Relaxed structures from a DFT study of cyclo[C(C(CH)(CH3))CHCHC(CH3)(O)CHCH] adsorbed on Ru(10-11)

They can include metastable forms and reference structures, such as a clean host or a free molecule. Learned potentials proposed many of the starting structures, and made any amorphous part.

A slab (C10H11ORu96), relaxed in rev-vdW-DF2 with the first 48 atoms held:
118
Lattice="12.7002 0 0 -2.2867 12.4927 0 0 0 25" pbc="T T F"
Ru -0.196 1.928 6
Ru 6.154 1.928 6
Ru 1.54 4.01 6
Ru 7.89 4.01 6
Ru 3.275 6.092 6
Ru 9.625 6.092 6
Ru -1.339 8.174 6
Ru 5.011 8.174 6
Ru 0.396 10.256 6
Ru 6.746 10.256 6
Ru 2.132 12.338 6
Ru 8.482 12.338 6
Ru 2.401 1.528 6.343
Ru 8.751 1.528 6.343
Ru 4.136 3.61 6.343
Ru 10.486 3.61 6.343
Ru -0.478 5.692 6.343
Ru 5.872 5.692 6.343
Ru 1.257 7.774 6.343
Ru 7.607 7.774 6.343
Ru 2.993 9.856 6.343
Ru 9.343 9.856 6.343
Ru -1.622 11.938 6.343
Ru 4.728 11.938 6.343
Ru 4.419 1.61 8.058
Ru 10.769 1.61 8.058
Ru -0.196 3.692 8.058
Ru 6.154 3.692 8.058
Ru 1.54 5.774 8.058
Ru 7.89 5.774 8.058
Ru 3.275 7.856 8.058
Ru 9.625 7.856 8.058
Ru -1.339 9.939 8.058
Ru 5.011 9.939 8.058
Ru 0.396 12.021 8.058
Ru 6.746 12.021 8.058
Ru 0.665 1.21 8.401
Ru 7.015 1.21 8.401
Ru 2.401 3.292 8.401
Ru 8.751 3.292 8.401
Ru 4.136 5.374 8.401
Ru 10.486 5.374 8.401
Ru -0.478 7.456 8.401
Ru 5.872 7.456 8.401
Ru 1.257 9.539 8.401
Ru 7.607 9.539 8.401
Ru 2.993 11.621 8.401
Ru 9.343 11.621 8.401
Ru 2.675 1.31 10.14
Ru 4.414 3.381 10.143
Ru 10.755 3.377 10.144
Ru 1.53 7.538 10.144
Ru 3.259 9.624 10.148
Ru 9.02 1.31 10.177
Ru -0.201 5.466 10.151
Ru 6.148 5.471 10.151
Ru 7.878 7.561 10.158
Ru 9.621 9.614 10.156
Ru -1.343 11.708 10.15
Ru 5.001 11.706 10.153
Ru 5.287 0.913 10.494
Ru 11.615 0.912 10.465
Ru 0.639 2.981 10.483
Ru 7.028 2.975 10.515
Ru 8.737 5.041 10.509
Ru 2.394 5.055 10.471
Ru 4.132 7.141 10.471
Ru 10.474 7.139 10.476
Ru -0.487 9.22 10.475
Ru 5.865 9.24 10.485
Ru 1.242 11.312 10.47
Ru 7.594 11.327 10.455
Ru 0.977 0.959 12.133
Ru 2.693 3.041 12.14
Ru 10.798 5.143 12.14
Ru 4.396 5.156 12.126
Ru -0.174 7.2 12.138
Ru 6.163 7.219 12.142
Ru 1.541 9.277 12.133
Ru 3.253 11.339 12.12
Ru 9.71 11.354 12.105
Ru 7.288 0.904 12.207
Ru 7.921 9.307 12.196
Ru 9.064 3.054 12.286
Ru 3.516 0.593 12.41
Ru 11.678 2.685 12.411
Ru 0.668 4.744 12.425
Ru 2.383 6.822 12.427
Ru 8.745 6.828 12.416
Ru 4.099 8.88 12.42
Ru 10.519 8.878 12.434
Ru -0.458 10.998 12.429
Ru 9.987 0.495 12.512
Ru 5.214 2.666 12.489
Ru 7.027 4.822 12.465
Ru 5.798 10.853 12.498
C 7.487 11.049 13.662
H 8.198 10.143 13.914
O 6.177 3.773 14.018
C 7.685 0.441 14.308
C 6.689 1.471 14.311
C 8.507 3.2 14.421
C 9.108 0.76 14.464
C 9.489 2.164 14.5
C 7.795 12.162 14.531
H 5.1 11.925 14.632
H 5.693 1.162 14.653
C 7.063 2.871 14.746
H 10.5 2.423 14.833
H 8.822 4.181 14.793
H 9.764 11.502 15.127
C 8.963 12.171 15.477
H 11.679 0.684 15.587
C 6.771 3.088 16.232
H 5.711 2.883 16.442
H 6.987 4.131 16.508
H 8.634 11.834 16.476
H 7.395 2.42 16.845

A slab (C10H11ORu96), relaxed in rev-vdW-DF2 with the first 48 atoms held:
118
Lattice="12.7002 0 0 -2.2867 12.4927 0 0 0 25" pbc="T T F"
Ru -0.196 1.928 6
Ru 6.154 1.928 6
Ru 1.54 4.01 6
Ru 7.89 4.01 6
Ru 3.275 6.092 6
Ru 9.625 6.092 6
Ru -1.339 8.174 6
Ru 5.011 8.174 6
Ru 0.396 10.256 6
Ru 6.746 10.256 6
Ru 2.132 12.338 6
Ru 8.482 12.338 6
Ru 2.401 1.528 6.343
Ru 8.751 1.528 6.343
Ru 4.136 3.61 6.343
Ru 10.486 3.61 6.343
Ru -0.478 5.692 6.343
Ru 5.872 5.692 6.343
Ru 1.257 7.774 6.343
Ru 7.607 7.774 6.343
Ru 2.993 9.856 6.343
Ru 9.343 9.856 6.343
Ru -1.622 11.938 6.343
Ru 4.728 11.938 6.343
Ru 4.419 1.61 8.058
Ru 10.769 1.61 8.058
Ru -0.196 3.692 8.058
Ru 6.154 3.692 8.058
Ru 1.54 5.774 8.058
Ru 7.89 5.774 8.058
Ru 3.275 7.856 8.058
Ru 9.625 7.856 8.058
Ru -1.339 9.939 8.058
Ru 5.011 9.939 8.058
Ru 0.396 12.021 8.058
Ru 6.746 12.021 8.058
Ru 0.665 1.21 8.401
Ru 7.015 1.21 8.401
Ru 2.401 3.292 8.401
Ru 8.751 3.292 8.401
Ru 4.136 5.374 8.401
Ru 10.486 5.374 8.401
Ru -0.478 7.456 8.401
Ru 5.872 7.456 8.401
Ru 1.257 9.539 8.401
Ru 7.607 9.539 8.401
Ru 2.993 11.621 8.401
Ru 9.343 11.621 8.401
Ru 2.675 1.31 10.14
Ru 4.414 3.381 10.143
Ru 10.755 3.377 10.144
Ru 1.53 7.538 10.144
Ru 3.259 9.624 10.148
Ru 9.02 1.31 10.176
Ru -0.201 5.466 10.151
Ru 6.148 5.471 10.152
Ru 7.878 7.56 10.158
Ru 9.621 9.614 10.156
Ru -1.343 11.708 10.15
Ru 5.001 11.706 10.153
Ru 5.287 0.913 10.494
Ru 11.615 0.913 10.465
Ru 0.639 2.981 10.483
Ru 7.028 2.974 10.515
Ru 8.737 5.041 10.509
Ru 2.394 5.055 10.471
Ru 4.132 7.141 10.471
Ru 10.474 7.139 10.476
Ru -0.488 9.22 10.475
Ru 5.865 9.24 10.485
Ru 1.242 11.312 10.47
Ru 7.594 11.327 10.456
Ru 0.977 0.959 12.133
Ru 2.694 3.041 12.14
Ru 10.798 5.142 12.14
Ru 4.396 5.156 12.126
Ru -0.174 7.2 12.137
Ru 6.163 7.218 12.142
Ru 1.54 9.277 12.133
Ru 3.252 11.339 12.12
Ru 9.71 11.354 12.105
Ru 7.288 0.904 12.207
Ru 7.921 9.308 12.198
Ru 9.063 3.054 12.284
Ru 3.516 0.592 12.41
Ru 11.678 2.685 12.411
Ru 0.668 4.744 12.425
Ru 2.383 6.822 12.427
Ru 8.746 6.828 12.417
Ru 4.099 8.879 12.42
Ru 10.519 8.878 12.434
Ru -0.458 10.998 12.429
Ru 9.987 0.496 12.514
Ru 5.215 2.666 12.489
Ru 7.028 4.821 12.466
Ru 5.797 10.853 12.497
C 7.488 11.039 13.658
H 8.193 10.128 13.916
O 6.185 3.766 14.018
C 7.69 0.432 14.309
C 6.695 1.464 14.312
C 8.515 3.19 14.419
C 9.113 0.749 14.467
C 9.496 2.152 14.501
C 7.799 12.15 14.528
H 5.102 11.916 14.631
H 5.698 1.157 14.654
C 7.071 2.863 14.746
H 10.507 2.41 14.834
H 8.833 4.17 14.792
H 9.769 11.488 15.12
C 8.968 12.154 15.474
H 11.684 0.667 15.589
C 6.781 3.082 16.232
H 5.721 2.879 16.444
H 7 4.124 16.507
H 8.64 11.811 16.471
H 7.404 2.412 16.844

A slab (C10H11ORu96), relaxed in rev-vdW-DF2 with the first 48 atoms held:
118
Lattice="12.7002 0 0 -2.2867 12.4927 0 0 0 25" pbc="T T F"
Ru -0.196 1.928 6
Ru 6.154 1.928 6
Ru 1.54 4.01 6
Ru 7.89 4.01 6
Ru 3.275 6.092 6
Ru 9.625 6.092 6
Ru -1.339 8.174 6
Ru 5.011 8.174 6
Ru 0.396 10.256 6
Ru 6.746 10.256 6
Ru 2.132 12.338 6
Ru 8.482 12.338 6
Ru 2.401 1.528 6.343
Ru 8.751 1.528 6.343
Ru 4.136 3.61 6.343
Ru 10.486 3.61 6.343
Ru -0.478 5.692 6.343
Ru 5.872 5.692 6.343
Ru 1.257 7.774 6.343
Ru 7.607 7.774 6.343
Ru 2.993 9.856 6.343
Ru 9.343 9.856 6.343
Ru -1.622 11.938 6.343
Ru 4.728 11.938 6.343
Ru 4.419 1.61 8.058
Ru 10.769 1.61 8.058
Ru -0.196 3.692 8.058
Ru 6.154 3.692 8.058
Ru 1.54 5.774 8.058
Ru 7.89 5.774 8.058
Ru 3.275 7.856 8.058
Ru 9.625 7.856 8.058
Ru -1.339 9.939 8.058
Ru 5.011 9.939 8.058
Ru 0.396 12.021 8.058
Ru 6.746 12.021 8.058
Ru 0.665 1.21 8.401
Ru 7.015 1.21 8.401
Ru 2.401 3.292 8.401
Ru 8.751 3.292 8.401
Ru 4.136 5.374 8.401
Ru 10.486 5.374 8.401
Ru -0.478 7.456 8.401
Ru 5.872 7.456 8.401
Ru 1.257 9.539 8.401
Ru 7.607 9.539 8.401
Ru 2.993 11.621 8.401
Ru 9.343 11.621 8.401
Ru 2.676 1.29 10.148
Ru 10.775 3.375 10.148
Ru 1.516 7.561 10.118
Ru 3.265 9.631 10.126
Ru 9.612 9.629 10.149
Ru 5.004 11.71 10.148
Ru 9.031 1.3 10.154
Ru 4.406 3.386 10.153
Ru -0.198 5.456 10.158
Ru 6.164 5.453 10.196
Ru 7.895 7.534 10.176
Ru -1.344 11.7 10.152
Ru 5.28 0.91 10.483
Ru 11.627 0.887 10.481
Ru 0.657 2.967 10.467
Ru 7.006 2.987 10.478
Ru 2.389 5.066 10.487
Ru 8.754 5.073 10.462
Ru 4.13 7.134 10.469
Ru 10.485 7.136 10.486
Ru -0.483 9.212 10.482
Ru 5.863 9.211 10.484
Ru 1.251 11.312 10.47
Ru 7.597 11.309 10.478
Ru 0.964 0.948 12.143
Ru 7.333 0.963 12.143
Ru 2.679 3.011 12.134
Ru 9.08 3.029 12.126
Ru 10.825 5.102 12.129
Ru 1.546 9.335 12.135
Ru 7.919 9.305 12.136
Ru 3.298 11.382 12.14
Ru 9.648 11.364 12.145
Ru 4.402 5.086 12.157
Ru -0.206 7.226 12.152
Ru 6.176 7.235 12.204
Ru 3.528 0.561 12.422
Ru 9.896 0.576 12.428
Ru 5.259 2.586 12.407
Ru 11.638 2.66 12.425
Ru 10.471 8.903 12.419
Ru 4.111 8.963 12.422
Ru -0.485 10.979 12.434
Ru 5.879 11.012 12.42
Ru 0.71 4.696 12.545
Ru 8.802 6.827 12.488
Ru 2.37 6.891 12.46
Ru 7.021 4.626 12.562
O 8.11 5.632 14.062
C 1.407 5.851 14.116
C 4.902 7.433 14.109
C 3.94 6.3 14.181
C 4.526 4.971 14.292
C 6.32 7.263 14.335
H 4.502 8.435 14.424
C 5.98 4.79 14.458
C 2.542 6.563 14.617
H 3.871 4.197 14.709
H 0.482 6.116 14.667
H 6.854 8.152 14.693
C 6.886 5.957 14.837
H 6.243 3.874 15.008
H 2.723 8.576 15.449
C 2.339 7.581 15.721
H 1.27 7.697 15.944
C 7.271 6.014 16.308
H 7.996 6.825 16.479
H 7.724 5.063 16.62
H 2.859 7.259 16.639
H 6.378 6.204 16.924

A slab (C10H11ORu96), relaxed in rev-vdW-DF2 with the first 48 atoms held:
118
Lattice="12.7002 0 0 -2.2867 12.4927 0 0 0 25" pbc="T T F"
Ru -0.196 1.928 6
Ru 6.154 1.928 6
Ru 1.54 4.01 6
Ru 7.89 4.01 6
Ru 3.275 6.092 6
Ru 9.625 6.092 6
Ru -1.339 8.174 6
Ru 5.011 8.174 6
Ru 0.396 10.256 6
Ru 6.746 10.256 6
Ru 2.132 12.338 6
Ru 8.482 12.338 6
Ru 2.401 1.528 6.343
Ru 8.751 1.528 6.343
Ru 4.136 3.61 6.343
Ru 10.486 3.61 6.343
Ru -0.478 5.692 6.343
Ru 5.872 5.692 6.343
Ru 1.257 7.774 6.343
Ru 7.607 7.774 6.343
Ru 2.993 9.856 6.343
Ru 9.343 9.856 6.343
Ru -1.622 11.938 6.343
Ru 4.728 11.938 6.343
Ru 4.419 1.61 8.058
Ru 10.769 1.61 8.058
Ru -0.196 3.692 8.058
Ru 6.154 3.692 8.058
Ru 1.54 5.774 8.058
Ru 7.89 5.774 8.058
Ru 3.275 7.856 8.058
Ru 9.625 7.856 8.058
Ru -1.339 9.939 8.058
Ru 5.011 9.939 8.058
Ru 0.396 12.021 8.058
Ru 6.746 12.021 8.058
Ru 0.665 1.21 8.401
Ru 7.015 1.21 8.401
Ru 2.401 3.292 8.401
Ru 8.751 3.292 8.401
Ru 4.136 5.374 8.401
Ru 10.486 5.374 8.401
Ru -0.478 7.456 8.401
Ru 5.872 7.456 8.401
Ru 1.257 9.539 8.401
Ru 7.607 9.539 8.401
Ru 2.993 11.621 8.401
Ru 9.343 11.621 8.401
Ru 2.668 1.298 10.15
Ru 9.016 1.307 10.13
Ru 10.759 3.388 10.144
Ru -0.199 5.463 10.146
Ru 7.882 7.529 10.104
Ru 3.273 9.633 10.147
Ru 5.001 11.713 10.141
Ru 4.409 3.383 10.151
Ru 6.139 5.462 10.151
Ru 1.531 7.549 10.152
Ru 9.608 9.624 10.155
Ru -1.355 11.711 10.15
Ru 5.273 0.897 10.486
Ru 11.633 0.881 10.486
Ru 0.659 2.988 10.477
Ru 7.006 2.986 10.475
Ru 2.391 5.08 10.488
Ru 8.741 5.067 10.477
Ru 4.117 7.156 10.489
Ru 10.494 7.156 10.486
Ru 5.883 9.231 10.486
Ru -0.506 9.255 10.5
Ru 1.251 11.295 10.49
Ru 7.613 11.314 10.477
Ru 0.982 0.979 12.136
Ru 7.299 0.981 12.149
Ru 2.706 3.046 12.142
Ru 9.053 3.055 12.14
Ru 4.436 5.121 12.146
Ru 10.781 5.126 12.132
Ru 6.158 7.198 12.14
Ru 3.313 11.364 12.139
Ru -0.174 7.19 12.153
Ru 1.576 9.319 12.154
Ru 7.878 9.279 12.203
Ru 9.603 11.396 12.216
Ru 3.553 0.608 12.419
Ru 9.865 0.65 12.401
Ru 5.267 2.666 12.428
Ru 11.624 2.679 12.41
Ru 0.656 4.699 12.422
Ru 7.001 4.748 12.426
Ru 8.698 6.806 12.395
Ru 4.166 8.915 12.425
Ru 2.427 6.812 12.46
Ru 5.888 11.004 12.47
Ru 10.493 8.78 12.567
Ru -0.409 10.995 12.589
C 7.955 10.711 13.649
O 0.931 8.107 13.75
H 6.969 11.126 14.116
C 9.097 11.266 14.357
C -1.344 8.201 14.528
C 10.309 10.45 14.475
C 10.19 9.02 14.643
C 0.109 10.25 14.588
C -1.073 11.061 14.64
H 11.243 7.151 14.82
C 0.046 8.746 14.767
H 10.343 0.576 14.983
H 9.233 8.617 14.984
H 1.031 10.697 14.972
H -1.017 12.083 15.022
H 12.094 0.632 15.244
C 8.932 12.46 15.271
C 0.598 8.317 16.123
H 0.583 7.221 16.209
H 1.635 8.665 16.235
H 8.784 12.123 16.312
H -0.011 8.746 16.933
